Relaxed point defects in Au2PdO4 (Fddd)

Each is one defect in a periodic cell, named by the atoms that it adds and removes. Nearby atoms may have rearranged, and its site needn't be the most stable one. Unless it was free, the lattice is the bulk crystal's, which may come from another functional.

One Pd vacancy (Au16O32Pd7, charge -2), loosely relaxed in r2SCAN:
55
Lattice="0 -9.6984 0 6.5772 -4.8492 5.9247 -6.5772 -4.8492 5.9247" pbc="T T T"
O 1.11 -11.334 2.924
O -2.117 -6.554 2.934
O 0.535 -5.648 2.926
Au -0.866 -10.978 2.968
O -2.841 -10.575 2.964
Au -2.474 -8.567 3.023
Au 2.512 -5.991 2.973
O 2.814 -3.955 2.989
Au 0.827 -3.643 2.977
O -1.16 -3.322 2.989
O -0.569 -9.044 3.088
O 2.223 -7.926 3.104
Pd 2.431 -10.877 4.412
Pd -0.777 -6.094 4.416
Pd -4.146 -10.944 4.467
O -4.355 -13.893 5.782
O 6.008 -12.776 5.786
O 2.134 -13.739 5.903
Au -2.449 -13.413 5.856
Au 4.103 -13.253 5.854
O -0.481 -12.929 5.901
O 3.736 -11.245 5.915
Au 5.71 -10.842 5.908
O 1.133 -10.494 5.937
O -1.152 -8.916 5.915
O 5.416 -8.8 5.892
Au -5.751 -8.482 5.902
Au 0.827 -8.482 5.88
O -3.764 -8.167 5.889
O 2.807 -8.055 5.913
O 0.515 -6.474 5.944
Au -4.064 -6.13 5.909
O -2.088 -5.725 5.916
O 4.46 -5.568 5.946
O -2.812 -11.403 5.951
Au -0.842 -10.932 5.961
O -5.467 -10.488 5.954
O -6.041 -6.476 5.954
Au 2.49 -6.041 5.965
Pd 0.823 -13.335 7.402
Pd -2.46 -8.484 7.401
Pd 4.107 -8.485 7.403
Au -0.843 -15.736 8.842
Au 2.489 -10.93 8.842
O 1.132 -16.176 8.866
O -2.813 -15.267 8.854
O -0.481 -13.739 8.903
O 2.133 -12.931 8.902
O -2.089 -11.246 8.89
O 0.514 -10.498 8.861
O 2.807 -8.917 8.893
Au 0.828 -8.489 8.923
O -1.152 -8.054 8.888
Au -2.449 -13.257 8.953
Pd -0.777 -10.877 10.389

One Au vacancy (Au15O32Pd8, charge -3), loosely relaxed in r2SCAN:
55
Lattice="0 -9.6984 0 6.5772 -4.8492 5.9247 -6.5772 -4.8492 5.9247" pbc="T T T"
Pd 0.811 -8.498 1.449
O 1.15 -11.358 2.931
Au -0.82 -10.847 2.912
O -2.754 -10.306 2.936
Au 2.444 -6.181 2.946
O -1.18 -3.173 2.935
O -0.475 -8.833 2.971
Au -2.416 -8.289 3.019
O 2.1 -8.195 2.957
O -2.187 -6.232 3.037
O 0.486 -5.658 2.989
O 2.82 -4.152 2.954
Au 0.824 -3.663 2.981
Pd -4.099 -10.805 4.415
Pd 2.487 -11.056 4.456
Pd -0.833 -5.928 4.53
O -4.433 -13.649 5.884
Au 4.107 -13.508 5.894
Au -2.452 -13.109 5.931
O 6.073 -13.005 5.852
O -0.473 -12.667 5.942
O -2.726 -11.065 5.907
Au -0.687 -10.67 5.87
O -5.434 -10.495 5.941
Au -5.748 -8.49 5.904
O -6.086 -6.493 5.863
Au -4.113 -5.97 5.941
O 4.377 -5.836 5.857
O 2.129 -13.881 5.985
O 3.802 -11.491 5.969
Au 5.748 -10.99 5.952
O 1.295 -10.853 5.984
O 5.409 -8.965 5.957
O -3.756 -7.996 5.953
Au 2.293 -6.183 5.961
O -2.175 -5.453 5.995
O -0.805 -8.636 6.083
O 2.419 -8.231 6.077
O 0.339 -6.106 6.078
Pd -2.385 -8.493 7.408
Au 0.816 -8.481 7.362
Pd 4.009 -8.477 7.39
Pd 0.938 -12.833 7.454
O 0.325 -11.174 8.641
O 2.401 -8.714 8.662
O -0.754 -8.341 8.685
O 1.306 -15.88 8.809
O -2.209 -11.585 8.838
Au -0.658 -15.975 8.897
O -2.73 -15.653 8.884
O -0.562 -14 8.925
Au -2.51 -13.619 8.928
Au 2.327 -10.74 8.879
O 2.213 -12.748 9.032
Pd -0.868 -11.149 10.267

One Au vacancy (Au15O32Pd8, charge -1), loosely relaxed in r2SCAN:
55
Lattice="0 -9.6984 0 6.5772 -4.8492 5.9247 -6.5772 -4.8492 5.9247" pbc="T T T"
Pd 0.82 -8.507 1.48
Au -0.803 -10.83 2.935
O -2.734 -10.292 2.893
Au 2.447 -6.162 2.935
O -1.173 -3.15 2.933
O 1.166 -11.365 2.996
O -0.473 -8.814 3.005
Au -2.424 -8.272 2.981
O 2.138 -8.184 2.98
O -2.193 -6.215 3.028
O 0.486 -5.659 2.981
O 2.806 -4.138 2.953
Au 0.814 -3.66 2.98
Pd -4.085 -10.786 4.363
Pd 2.516 -11.161 4.529
Pd -0.838 -5.94 4.527
O 4.365 -5.885 5.839
O 2.141 -13.92 5.939
O -4.455 -13.68 5.89
Au 4.123 -13.559 5.904
Au -2.503 -13.136 5.904
O 6.085 -13.039 5.896
O -0.533 -12.711 5.879
O -2.745 -11.083 5.865
Au 5.765 -11.022 5.948
Au -0.696 -10.716 5.915
O -5.425 -10.516 5.904
O 5.407 -8.997 5.938
Au -5.755 -8.518 5.899
O -3.767 -8.019 5.943
O -6.1 -6.525 5.877
Au 2.279 -6.219 5.933
Au -4.131 -5.998 5.947
O 3.83 -11.548 6.007
O -2.196 -5.46 5.992
O 1.324 -11.073 6.123
O -0.798 -8.691 6.122
O 2.401 -8.273 6.097
O 0.326 -6.106 6.068
Pd 0.826 -12.782 7.405
Pd -2.391 -8.485 7.418
Au 0.812 -8.467 7.398
Pd 4.016 -8.473 7.391
O 1.324 -15.752 8.748
O 0.317 -11.072 8.673
O 2.413 -8.672 8.69
O -0.772 -8.262 8.709
O -2.191 -11.528 8.791
Au -0.633 -15.899 8.876
O -0.486 -13.902 8.871
Au -2.471 -13.543 8.9
O 2.184 -12.696 8.931
Au 2.333 -10.698 8.891
O -2.709 -15.566 8.967
Pd -0.868 -11.154 10.269

One Au vacancy (Au15O32Pd8, charge -2, atomic moments summing to 1 μB), loosely relaxed in r2SCAN:
55
Lattice="0 -9.6984 0 6.5772 -4.8492 5.9247 -6.5772 -4.8492 5.9247" pbc="T T T"
Pd 0.822 -8.499 1.458
Au -0.81 -10.836 2.92
O -2.742 -10.3 2.916
Au 2.447 -6.175 2.937
O -1.171 -3.159 2.935
O 1.157 -11.363 2.956
O -0.466 -8.822 2.984
Au -2.412 -8.281 2.997
O 2.12 -8.192 2.966
O -2.186 -6.222 3.029
O 0.488 -5.66 2.985
O 2.814 -4.15 2.953
Au 0.822 -3.664 2.976
Pd -4.093 -10.8 4.395
Pd 2.497 -11.097 4.489
Pd -0.834 -5.938 4.529
O 4.369 -5.853 5.848
O -4.437 -13.662 5.88
Au 4.112 -13.528 5.895
Au -2.472 -13.123 5.923
O 6.078 -13.021 5.875
O -0.496 -12.695 5.903
O -2.739 -11.079 5.897
Au -0.693 -10.702 5.895
O -5.432 -10.505 5.928
Au -5.753 -8.501 5.901
O -3.762 -8.008 5.942
O -6.093 -6.507 5.866
Au -4.121 -5.985 5.944
O 2.129 -13.898 5.956
O 3.809 -11.513 5.988
Au 5.752 -11.004 5.955
O 1.303 -10.921 6.042
O 5.405 -8.977 5.953
Au 2.285 -6.201 5.951
O -2.183 -5.456 5.995
O -0.805 -8.671 6.096
O 2.413 -8.25 6.09
O 0.332 -6.117 6.075
Pd 0.893 -12.812 7.417
Pd -2.389 -8.494 7.408
Au 0.812 -8.471 7.379
Pd 4.013 -8.475 7.394
O 0.324 -11.128 8.65
O 2.404 -8.693 8.677
O -0.764 -8.309 8.692
O 1.311 -15.791 8.783
O -2.2 -11.566 8.818
Au -0.651 -15.944 8.896
O -2.726 -15.618 8.922
Au -2.493 -13.589 8.921
Au 2.331 -10.72 8.883
O -0.54 -13.964 8.961
O 2.206 -12.722 8.967
Pd -0.867 -11.149 10.266

One interstitial O atom (Au16O33Pd8, charge -2), loosely relaxed in r2SCAN:
57
Lattice="0 -9.6984 0 6.5772 -4.8492 5.9247 -6.5772 -4.8492 5.9247" pbc="T T T"
Pd 0.886 -8.531 1.56
O -2.798 -10.513 2.868
Au 2.484 -6.132 2.95
O 0.497 -5.746 2.927
Au -0.814 -10.967 2.968
O -0.496 -8.94 3.004
Au -2.475 -8.492 2.978
O -2.113 -6.479 3.015
O 2.785 -4.123 2.975
Au 0.804 -3.737 3.005
O -1.161 -3.282 2.989
O 1.155 -11.475 3.125
O 2.142 -8.137 3.102
Pd -4.13 -10.869 4.385
Pd -0.793 -5.973 4.482
Pd 2.574 -11.336 4.649
O 0.859 -10.062 5.672
O 2.432 -13.951 5.78
O -1.321 -8.562 5.84
Au 4.359 -13.59 5.886
Au -2.48 -13.192 5.928
O 6.293 -13.048 5.914
O -0.588 -12.604 5.894
Au -0.996 -10.604 5.905
O -5.348 -10.455 5.935
O 5.449 -9.026 5.919
Au -5.756 -8.478 5.891
Au 0.675 -8.183 5.883
O 2.734 -8.199 5.94
O -3.807 -8.02 5.898
O -6.041 -6.469 5.928
Au 2.573 -6.168 5.909
O 4.581 -5.936 5.923
O -4.401 -13.726 5.965
O 4.034 -11.619 5.996
O -2.916 -11.213 5.961
Au 5.9 -11.032 5.951
O 0.538 -6.138 6.002
Au -4.074 -6.016 5.973
O -2.108 -5.506 5.988
O 1.808 -11.831 6.447
Pd 0.684 -12.981 7.444
Pd 4.09 -8.554 7.407
Pd -2.543 -8.427 7.415
O 1.121 -16.155 8.806
O -2.105 -11.398 8.843
O 0.524 -10.497 8.808
Au -0.867 -15.812 8.87
O -0.501 -13.842 8.897
O 2.124 -12.85 8.941
Au 2.504 -10.867 8.907
O 2.802 -8.853 8.927
Au 0.816 -8.483 8.876
O -1.188 -8.131 8.912
O -2.853 -15.404 9.014
Au -2.471 -13.411 8.988
Pd -0.744 -10.992 10.307

One interstitial O atom (Au16O33Pd8, charge -1, atomic moments summing to 0.9 μB), loosely relaxed in r2SCAN:
57
Lattice="0 -9.6984 0 6.5772 -4.8492 5.9247 -6.5772 -4.8492 5.9247" pbc="T T T"
Pd 0.883 -8.527 1.566
O -2.801 -10.499 2.881
O 0.496 -5.741 2.936
Au -0.819 -10.961 2.96
O -0.505 -8.94 3.008
Au -2.477 -8.479 2.973
O -2.109 -6.467 3.015
Au 2.481 -6.128 2.954
O 2.786 -4.121 2.97
Au 0.807 -3.737 2.997
O -1.157 -3.278 2.995
O 1.156 -11.469 3.083
O 2.148 -8.135 3.112
Pd -4.138 -10.869 4.395
Pd -0.786 -5.988 4.491
Pd 2.594 -11.321 4.589
O 0.835 -10.128 5.653
O 2.441 -13.966 5.759
Au 4.365 -13.588 5.868
Au -2.494 -13.207 5.935
O 6.293 -13.025 5.918
O -0.601 -12.617 5.884
O 4.027 -11.614 5.95
Au -1.033 -10.623 5.897
O -5.363 -10.455 5.944
O 5.443 -9.015 5.92
O -1.298 -8.579 5.852
Au -5.756 -8.474 5.897
Au 0.698 -8.239 5.932
O -3.802 -8.031 5.899
O -6.042 -6.469 5.936
Au 2.581 -6.184 5.919
O 4.582 -5.93 5.933
O -4.409 -13.739 5.973
O -2.943 -11.227 5.974
Au 5.889 -11.02 5.952
O 2.741 -8.212 5.953
O 0.551 -6.208 6.013
Au -4.074 -6.028 5.984
O -2.106 -5.519 5.991
O 1.806 -11.827 6.405
Pd 0.662 -12.922 7.439
Pd 4.098 -8.545 7.424
Pd -2.534 -8.431 7.416
O 1.124 -16.153 8.807
O -2.107 -11.401 8.847
O 0.533 -10.477 8.829
Au -0.859 -15.803 8.854
O -0.498 -13.83 8.878
O 2.118 -12.819 8.931
Au 2.512 -10.842 8.927
Au 0.827 -8.471 8.903
O -1.177 -8.118 8.917
O -2.845 -15.396 8.973
Au -2.469 -13.407 8.986
O 2.816 -8.83 8.958
Pd -0.746 -10.99 10.316

One interstitial Pd atom (Au16O32Pd9, charge +2), loosely relaxed in r2SCAN:
57
Lattice="0 -9.6984 0 6.5772 -4.8492 5.9247 -6.5772 -4.8492 5.9247" pbc="T T T"
Pd 0.825 -8.538 1.466
O -2.172 -6.599 2.808
Au 2.493 -6.115 2.786
O 1.281 -11.327 2.932
Au -2.427 -8.602 2.948
O 2.187 -8.115 2.92
O 0.492 -5.641 2.853
O 2.857 -4.104 2.912
Au -0.668 -10.921 3.008
O -0.422 -8.902 3.014
Au 0.914 -3.652 2.989
O -1.05 -3.223 3.111
O -2.669 -10.644 3.157
Pd -0.931 -6.063 4.308
Pd 2.524 -10.816 4.444
Pd -4.067 -10.982 4.616
Au 2.204 -5.653 5.516
O 2.03 -13.332 5.76
O -1.188 -8.826 5.831
Au 0.723 -8.247 5.818
O 0.303 -6.211 5.814
O -2.215 -5.606 5.839
O 4.248 -5.485 5.778
O -4.471 -13.718 5.871
Au -2.483 -13.294 5.919
Au 4.057 -13.162 5.876
O 6.066 -12.969 5.892
O -0.527 -12.83 5.94
Au 5.844 -10.956 5.938
O 1.145 -10.257 5.881
Au -5.728 -8.499 5.946
O -3.783 -8.027 5.874
O 2.629 -7.635 5.856
Au -4.169 -6.03 5.935
O 3.823 -11.131 5.978
Au -0.808 -10.817 5.985
O -5.356 -10.523 6.047
O -6.155 -6.499 5.977
O -2.775 -11.291 6.11
O 5.476 -8.991 6.065
Pd 0.788 -13.307 7.371
Pd -2.448 -8.467 7.351
Pd 3.204 -6.804 7.556
Pd 4.334 -9.078 7.685
Au -0.733 -15.838 8.832
O -2.108 -11.387 8.808
O -1.076 -8.142 8.842
O 1.267 -16.33 8.911
O -2.712 -15.399 8.861
O -0.434 -13.827 8.912
Au -2.407 -13.398 8.89
O 2.144 -13.135 8.853
Au 2.419 -11.135 8.907
O 0.472 -10.653 8.91
Au 0.874 -8.654 8.948
O 2.872 -9.194 9.088
Pd -0.879 -10.97 10.368

One interstitial Pd atom (Au16O32Pd9, charge +3, atomic moments summing to 1 μB), loosely relaxed in r2SCAN:
57
Lattice="0 -9.6984 0 6.5772 -4.8492 5.9247 -6.5772 -4.8492 5.9247" pbc="T T T"
Pd 0.827 -8.54 1.466
O -2.18 -6.574 2.82
Au 2.492 -6.114 2.784
O 1.278 -11.318 2.945
Au -2.428 -8.58 2.949
O 2.188 -8.114 2.919
O 0.495 -5.629 2.853
O 2.852 -4.101 2.902
Au -0.669 -10.904 3.008
O -0.425 -8.888 3.014
Au 0.913 -3.64 2.989
O -2.675 -10.619 3.138
O -1.049 -3.205 3.124
Pd -0.933 -6.058 4.312
Pd 2.526 -10.823 4.455
Pd -4.061 -10.984 4.611
Au 2.194 -5.651 5.486
O 2.034 -13.337 5.759
O -1.186 -8.837 5.834
Au 0.721 -8.258 5.809
O 2.622 -7.63 5.825
O 0.302 -6.225 5.811
O -2.214 -5.608 5.845
O 4.255 -5.518 5.769
O -4.47 -13.728 5.877
Au -2.486 -13.299 5.921
Au 4.062 -13.183 5.887
O 6.068 -12.977 5.893
O -0.529 -12.836 5.937
O 1.141 -10.266 5.875
Au -5.721 -8.514 5.949
O -3.779 -8.035 5.867
Au -4.167 -6.039 5.933
O 3.831 -11.167 5.975
Au 5.845 -10.965 5.951
Au -0.811 -10.827 5.984
O -5.353 -10.534 6.046
O -6.147 -6.52 5.972
O -2.777 -11.297 6.109
O 5.48 -8.998 6.094
Pd -2.447 -8.455 7.347
Pd 0.789 -13.299 7.369
Pd 3.194 -6.77 7.519
Pd 4.331 -9.033 7.718
Au -0.725 -15.836 8.823
O -2.112 -11.402 8.807
O -1.077 -8.133 8.836
O 1.288 -16.336 8.9
O -2.702 -15.409 8.884
O -0.432 -13.827 8.908
Au -2.409 -13.408 8.89
O 2.145 -13.115 8.851
Au 2.413 -11.116 8.914
O 0.463 -10.635 8.915
Au 0.867 -8.645 8.952
O 2.861 -9.172 9.108
Pd -0.875 -11.021 10.368

One interstitial Pd atom (Au16O32Pd9, charge +1, atomic moments summing to 1 μB), loosely relaxed in r2SCAN:
57
Lattice="0 -9.6984 0 6.5772 -4.8492 5.9247 -6.5772 -4.8492 5.9247" pbc="T T T"
Pd 0.823 -8.525 1.461
O -2.175 -6.599 2.811
Au 2.493 -6.108 2.791
O 1.291 -11.312 2.945
Au -2.427 -8.616 2.932
O 2.187 -8.111 2.916
O 0.498 -5.628 2.861
O 2.869 -4.102 2.916
Au -0.66 -10.91 3.034
O -0.424 -8.881 3.01
Au 0.928 -3.637 3.006
O -2.672 -10.677 3.143
O -1.013 -3.194 3.14
Pd -0.931 -6.06 4.309
Pd 2.532 -10.817 4.453
Pd -4.067 -10.962 4.603
Au 2.217 -5.657 5.524
O 2.028 -13.335 5.76
O -1.186 -8.821 5.83
Au 0.731 -8.247 5.808
O 2.641 -7.65 5.811
O 0.312 -6.214 5.812
O -2.215 -5.604 5.836
O 4.255 -5.48 5.778
O -4.471 -13.715 5.87
Au -2.485 -13.29 5.912
Au 4.059 -13.158 5.863
O 6.07 -12.963 5.887
Au 5.837 -10.948 5.934
O 1.142 -10.258 5.887
Au -5.738 -8.492 5.945
O -3.788 -8.025 5.876
Au -4.172 -6.028 5.936
O -0.529 -12.827 5.952
O 3.816 -11.127 5.99
Au -0.809 -10.813 5.991
O -5.362 -10.516 6.035
O 5.473 -8.988 6.04
O -6.159 -6.49 5.984
O -2.776 -11.287 6.106
Pd -2.45 -8.469 7.349
Pd 0.79 -13.312 7.374
Pd 3.22 -6.868 7.539
Pd 4.312 -9.099 7.689
Au -0.734 -15.838 8.84
O -2.108 -11.383 8.805
O -1.079 -8.14 8.835
O 1.26 -16.332 8.911
O -2.714 -15.394 8.868
O -0.437 -13.824 8.914
Au -2.408 -13.395 8.893
O 2.143 -13.161 8.853
Au 2.411 -11.155 8.911
O 0.467 -10.67 8.913
Au 0.865 -8.665 8.952
O 2.838 -9.214 9.096
Pd -0.888 -10.959 10.369

One interstitial Au atom (Au17O32Pd8, charge +3), loosely relaxed in r2SCAN:
57
Lattice="0 -9.6984 0 6.5772 -4.8492 5.9247 -6.5772 -4.8492 5.9247" pbc="T T T"
Pd 0.812 -8.553 1.459
O -2.181 -6.614 2.832
Au 2.493 -6.122 2.764
Au -2.432 -8.619 2.937
O 2.181 -8.121 2.893
O 0.49 -5.644 2.859
O 2.854 -4.111 2.894
O 1.283 -11.331 2.974
Au -0.662 -10.929 3.038
O -0.429 -8.914 3.013
Au 0.92 -3.657 3.005
O -2.683 -10.675 3.129
O -1.041 -3.234 3.172
Pd -0.935 -6.078 4.325
Pd 2.519 -10.793 4.482
Pd -4.077 -10.99 4.614
Au 2.194 -5.616 5.478
O 4.225 -5.369 5.564
O 2.656 -7.629 5.691
O 2.015 -13.304 5.755
Au 0.738 -8.241 5.803
O 0.312 -6.212 5.82
O -4.478 -13.721 5.871
Au -2.489 -13.29 5.92
Au 4.044 -13.099 5.856
O 6.053 -12.944 5.888
O -0.537 -12.823 5.948
O 1.147 -10.245 5.905
O -1.164 -8.816 5.864
O -3.764 -8.023 5.873
O -6.153 -6.513 5.946
Au -4.166 -6.03 5.934
O -2.216 -5.603 5.852
O 3.822 -11.07 6.035
Au 5.853 -10.939 5.964
Au -0.807 -10.812 6
Au -5.705 -8.504 5.962
O -2.774 -11.288 6.102
O -5.34 -10.525 6.063
O 5.501 -8.984 6.127
Pd 0.775 -13.304 7.374
Pd -2.438 -8.439 7.362
Au 3.289 -6.866 7.444
Pd 4.365 -9.116 7.765
O 2.14 -13.146 8.846
O -2.101 -11.412 8.773
Au -0.753 -15.841 8.875
O -2.726 -15.412 8.883
O -0.445 -13.832 8.926
Au -2.418 -13.416 8.872
Au 2.409 -11.149 8.921
O 0.47 -10.641 8.893
O -1.083 -8.145 8.872
O 1.219 -16.321 8.97
Au 0.869 -8.643 8.965
O 2.863 -9.219 9.135
Pd -0.869 -11.056 10.332

One interstitial Au atom (Au17O32Pd8, charge +1), loosely relaxed in r2SCAN:
57
Lattice="0 -9.6984 0 6.5772 -4.8492 5.9247 -6.5772 -4.8492 5.9247" pbc="T T T"
Pd 0.925 -8.529 1.542
O 1.027 -11.464 2.633
Au -0.91 -11.01 2.823
O -1.219 -3.324 2.942
O -2.849 -10.524 2.961
O -0.501 -9.014 2.967
Au 2.479 -6.015 3.035
O 0.489 -5.706 3.045
Au 0.763 -3.707 2.985
Au -2.467 -8.526 3.063
O 2.171 -8.031 3.058
O -2.144 -6.513 3.072
O 2.756 -3.995 3.086
Pd 2.171 -10.349 3.913
Pd -4.117 -10.919 4.5
Pd -0.825 -6.013 4.534
O 0.877 -10.188 5.539
O 4.203 -11.805 5.74
Au -2.407 -13.336 5.917
O 6.333 -13.217 5.891
O -0.441 -12.783 5.892
Au -0.981 -10.786 5.905
O -1.362 -8.749 5.897
Au -5.78 -8.55 5.943
Au 0.602 -8.26 5.905
O 2.647 -8.155 5.925
O -6.087 -6.542 5.938
O -4.352 -13.774 5.963
O 2.331 -13.837 6.003
Au 4.373 -13.713 5.969
O -2.858 -11.36 6.022
Au 5.998 -11.163 6.023
O 5.435 -9.175 5.972
O -3.84 -8.082 5.956
Au -4.109 -6.083 6.003
Au 2.474 -6.144 6.029
O 4.492 -6.031 6.02
O -2.126 -5.644 6.005
O -5.296 -10.518 6.076
O 0.453 -6.265 6.1
Au 2.543 -10.992 6.352
Pd 0.898 -13.258 7.418
Pd 4.047 -8.686 7.418
Pd -2.562 -8.449 7.48
O -2.846 -15.178 8.622
Au -2.416 -13.219 8.843
O 1.102 -16.156 8.947
Au -0.864 -15.694 8.852
O -0.472 -13.677 8.852
O -2.108 -11.224 8.878
O 0.489 -10.478 8.91
O -1.188 -8.009 8.945
O 2.132 -12.943 9.031
O 2.766 -8.897 8.993
Au 0.785 -8.465 8.962
Au 2.452 -10.917 9.081
Pd -0.796 -11.013 10.377

One interstitial Au atom (Au17O32Pd8, charge +2, atomic moments summing to 1 μB), loosely relaxed in r2SCAN:
57
Lattice="0 -9.6984 0 6.5772 -4.8492 5.9247 -6.5772 -4.8492 5.9247" pbc="T T T"
Pd 0.938 -8.56 1.563
O 1.033 -11.483 2.724
Au -0.915 -11.026 2.851
O -1.228 -3.344 2.941
O -2.845 -10.527 2.964
O -0.488 -9.032 2.995
O -2.135 -6.52 3.044
Au 2.492 -6.003 3.029
O 0.496 -5.724 3.027
Au 0.757 -3.728 3.006
Au -2.455 -8.531 3.064
O 2.208 -8.015 3.055
O 2.752 -3.996 3.097
Pd 2.156 -10.264 3.89
Pd -4.125 -10.931 4.495
Pd -0.824 -6.02 4.516
O 0.845 -10.172 5.555
O 4.182 -11.816 5.797
Au -2.418 -13.34 5.908
O 6.321 -13.222 5.931
O -0.457 -12.772 5.889
Au -1.005 -10.777 5.923
O -1.37 -8.734 5.915
Au -5.779 -8.561 5.946
Au 0.592 -8.251 5.933
O 2.648 -8.171 5.915
O 2.324 -13.851 5.98
O -4.36 -13.789 5.959
Au 4.365 -13.724 5.994
O -2.875 -11.365 6.019
Au 5.984 -11.165 6.05
O 5.433 -9.18 5.968
O -3.841 -8.096 5.952
O -6.076 -6.555 5.959
Au 2.477 -6.156 6.01
Au -4.107 -6.098 5.977
O 4.5 -6.037 6.019
O -2.13 -5.646 5.983
O -5.31 -10.53 6.061
O 0.453 -6.258 6.085
Au 2.492 -11.021 6.274
Pd 0.909 -13.265 7.394
Pd 4.038 -8.672 7.402
Pd -2.569 -8.435 7.489
O -2.821 -15.134 8.634
Au -0.847 -15.678 8.843
O -0.441 -13.661 8.847
Au -2.376 -13.184 8.839
O 1.102 -16.155 8.94
O -2.088 -11.192 8.887
O 0.498 -10.474 8.911
O 2.15 -12.943 8.999
Au 2.462 -10.917 9.031
O 2.759 -8.898 8.974
Au 0.78 -8.462 8.965
O -1.191 -7.986 8.95
Pd -0.779 -11.008 10.39

O in place of one Pd atom (Au16O33Pd7, charge -2), loosely relaxed in r2SCAN:
56
Lattice="0 -9.6984 0 6.5772 -4.8492 5.9247 -6.5772 -4.8492 5.9247" pbc="T T T"
O 1.46 -8.403 2.016
O 1.102 -11.316 2.931
O -2.136 -6.556 2.91
O 0.51 -5.618 2.9
O -1.185 -3.321 2.932
Au -0.881 -10.978 2.979
O -2.859 -10.579 2.98
Au 2.508 -5.947 2.971
O 2.802 -3.896 3.013
Au 0.803 -3.617 2.968
O -0.62 -9.043 3.144
Au -2.517 -8.564 3.052
O 2.121 -7.955 3.101
Pd 2.435 -10.9 4.416
Pd -0.795 -6.081 4.382
Pd -4.151 -10.948 4.48
O -4.355 -13.916 5.574
Au -2.464 -13.418 5.811
O 5.409 -8.814 5.839
O 2.777 -8.044 5.837
O 2.126 -13.731 5.905
Au 4.106 -13.273 5.876
O -0.498 -12.931 5.911
O 6.018 -12.802 5.85
O 3.741 -11.262 5.916
Au 5.724 -10.859 5.918
O 1.121 -10.487 5.939
Au -5.76 -8.493 5.897
Au 0.8 -8.478 5.883
O -3.773 -8.171 5.931
O -6.051 -6.486 5.947
O 0.5 -6.462 5.916
Au -4.079 -6.136 5.867
Au 2.475 -6.029 5.944
O -2.104 -5.729 5.874
O -2.822 -11.414 5.965
Au -0.853 -10.935 5.982
O -5.46 -10.497 5.968
O -1.169 -8.918 5.952
O 4.454 -5.586 5.956
Pd 4.094 -8.489 7.33
Pd 0.812 -13.338 7.401
Pd -2.468 -8.47 7.433
Au 2.474 -10.929 8.805
O 0.502 -10.491 8.846
O 2.799 -8.914 8.809
O 1.134 -16.17 8.869
Au -0.84 -15.745 8.854
O -2.81 -15.3 8.852
O -0.466 -13.749 8.897
O 2.094 -12.919 8.907
O -2.093 -11.226 8.909
Au 0.822 -8.484 8.909
O -1.159 -8.057 8.92
Au -2.447 -13.259 8.951
Pd -0.781 -10.876 10.389

O in place of one Pd atom (Au16O33Pd7, charge -1, atomic moments summing to 0.9 μB), loosely relaxed in r2SCAN:
56
Lattice="0 -9.6984 0 6.5772 -4.8492 5.9247 -6.5772 -4.8492 5.9247" pbc="T T T"
O 1.36 -8.459 1.973
O 1.105 -11.329 2.933
O -2.128 -6.55 2.916
Au 2.489 -5.967 2.934
O 0.506 -5.628 2.894
O -1.174 -3.304 2.936
Au -0.874 -10.97 2.984
O -2.844 -10.567 2.982
Au -2.485 -8.56 3.041
O 2.11 -7.971 3.021
O 2.807 -3.953 3.018
Au 0.809 -3.629 2.97
O -0.585 -9.04 3.222
Pd 2.428 -10.913 4.421
Pd -0.79 -6.084 4.392
Pd -4.152 -10.936 4.475
O -4.345 -13.878 5.707
Au -2.443 -13.404 5.825
O 6.001 -12.784 5.806
O 5.406 -8.803 5.845
O 2.786 -8.048 5.833
O 2.129 -13.738 5.919
Au 4.1 -13.257 5.871
O -0.489 -12.914 5.902
O 3.729 -11.251 5.924
Au 5.705 -10.847 5.904
O 1.122 -10.482 5.945
O -1.167 -8.905 5.95
Au -5.763 -8.473 5.894
Au 0.808 -8.473 5.887
O -3.777 -8.146 5.915
O -6.051 -6.467 5.941
O 0.506 -6.462 5.923
Au -4.073 -6.12 5.894
Au 2.479 -6.036 5.942
O -2.096 -5.716 5.89
O 4.45 -5.576 5.942
O -2.822 -11.4 5.964
Au -0.852 -10.919 5.982
O -5.476 -10.48 5.953
Pd 4.097 -8.484 7.344
Pd 0.812 -13.326 7.396
Pd -2.466 -8.474 7.428
Au -0.835 -15.757 8.845
O -2.815 -15.321 8.849
Au 2.48 -10.928 8.817
O 0.503 -10.498 8.848
O 2.806 -8.918 8.847
O 1.138 -16.177 8.865
O -0.489 -13.742 8.894
Au -2.451 -13.31 8.935
O 2.129 -12.929 8.886
O -2.115 -11.281 8.889
Au 0.831 -8.493 8.914
O -1.151 -8.065 8.908
Pd -0.792 -10.872 10.378

O in place of one Au atom (Au15O33Pd8, charge +1), loosely relaxed in r2SCAN:
56
Lattice="0 -9.6984 0 6.5772 -4.8492 5.9247 -6.5772 -4.8492 5.9247" pbc="T T T"
Pd 0.811 -8.481 1.509
O -2.83 -10.47 2.908
Au -2.488 -8.467 2.949
Au 2.461 -6.102 2.939
O 1.125 -11.316 2.951
Au -0.849 -10.893 2.951
O -0.52 -8.896 3.004
O 2.154 -8.112 2.993
O -2.123 -6.467 2.99
O 0.49 -5.631 3.011
O 2.765 -4.09 2.961
Au 0.816 -3.633 3.003
O -1.154 -3.202 3.003
Pd 2.504 -10.969 4.423
Pd -4.112 -10.826 4.447
Pd -0.859 -5.897 4.521
O 2.174 -13.995 5.756
Au 4.138 -13.539 5.843
O -4.433 -13.62 5.93
Au -2.46 -13.1 5.894
O 6.087 -13.013 5.912
O -0.488 -12.603 5.903
O 3.81 -11.513 5.901
O -2.74 -11.077 5.939
O 5.409 -8.987 5.938
Au -5.782 -8.467 5.906
O -3.832 -7.96 5.892
O -6.113 -6.462 5.93
Au 2.328 -6.285 5.899
Au -4.15 -5.945 5.943
O 4.373 -5.911 5.852
Au 5.76 -10.999 5.96
Au -0.758 -10.594 6.024
O -5.433 -10.476 5.968
O 1.318 -10.371 6.015
O -1.175 -8.662 6.039
O 2.704 -8.362 5.965
O -2.208 -5.42 5.954
O 1.338 -8.87 6.073
O 0.299 -5.882 6.113
Pd 0.84 -13.836 7.248
Pd -2.504 -8.49 7.392
Pd 4.103 -8.602 7.472
O 2.097 -12.879 8.723
O -2.821 -15.469 8.781
O -0.482 -13.932 8.778
Au -2.467 -13.446 8.827
O -2.145 -11.431 8.808
O 0.487 -10.535 8.844
O 1.133 -16.227 8.915
Au -0.862 -15.894 8.869
Au 2.463 -10.912 8.855
Au 0.819 -8.539 8.931
O -1.173 -8.191 8.93
O 2.805 -8.912 8.991
Pd -0.839 -11.026 10.316
